Relaxed surfaces of Zr3NbO (Pm-3m)

Miller indices refer to the conventional cell with roughly a = 4.5 Å. A slab's termination, or an adsorbate's site, needn't be the most stable one. Unless it was free, the lattice is the bulk crystal's, which may come from another functional.

A (100) slab with N added as an adsorbate (1 N, 4 Nb, 4 O and 12 Zr atoms), relaxed in RPBE with the first 10 atoms held:
21
Lattice="4.5229 4.5229 0 -4.5229 4.5229 0 0 0 21.7843" pbc="T T F"
Zr -2.261 2.261 6.272
Zr 2.261 2.261 6.272
Nb 0 0 6.518
Nb 0 4.523 6.518
O -2.261 2.261 8.511
Zr 0 2.261 8.511
O 2.261 2.261 8.511
Zr -2.261 4.523 8.511
Zr 2.261 4.523 8.511
Zr 0 6.784 8.511
Zr -2.261 2.261 10.8
Zr 2.261 2.261 10.8
Nb 0 0 10.986
Nb 0 4.523 10.959
Zr 0 2.218 13.055
Zr -2.304 4.523 13.055
Zr 2.304 4.523 13.055
Zr 0 6.827 13.055
N 0 0 13.317
O -2.261 2.261 13.298
O 2.261 2.261 13.298

A (100) slab with N added as an adsorbate (1 N, 4 Nb, 4 O and 12 Zr atoms), relaxed in RPBE with the first 10 atoms held:
21
Lattice="4.5229 4.5229 0 -4.5229 4.5229 0 0 0 21.7843" pbc="T T F"
O -2.261 2.261 6.099
O 2.261 2.261 6.099
Zr 0 2.261 6.387
Zr -2.261 4.523 6.387
Zr 2.261 4.523 6.387
Zr 0 6.784 6.387
Nb 0 0 8.511
Zr -2.261 2.261 8.511
Zr 2.261 2.261 8.511
Nb 0 4.523 8.511
O 2.261 2.271 10.78
Zr -2.261 4.523 10.831
Zr 2.261 4.523 10.807
O 2.261 6.775 10.78
Zr 0 2.261 10.851
Zr 0 6.784 10.851
Nb -4.399 4.523 12.84
Nb -0.124 4.523 12.84
Zr -2.261 2.3 13.047
Zr -2.261 6.746 13.047
N -2.261 4.523 13.281

A (100) slab (4 Nb, 4 O and 12 Zr atoms), relaxed in RPBE with the first 10 atoms held:
20
Lattice="4.5229 4.5229 0 -4.5229 4.5229 0 0 0 21.7843" pbc="T T F"
Zr -2.261 2.261 6.272
Zr 2.261 2.261 6.272
Nb 0 0 6.518
Nb 0 4.523 6.518
O -2.261 2.261 8.511
Zr 0 2.261 8.511
O 2.261 2.261 8.511
Zr -2.261 4.523 8.511
Zr 2.261 4.523 8.511
Zr 0 6.784 8.511
Zr -2.261 2.261 10.782
Zr 2.261 2.261 10.782
Nb 0 0 11.005
Nb 0 4.523 11
Zr 0 2.262 13.016
Zr -2.261 4.523 13.016
Zr 2.261 4.523 13.016
Zr 0 6.783 13.016
O -2.261 2.261 13.282
O 2.261 2.261 13.282
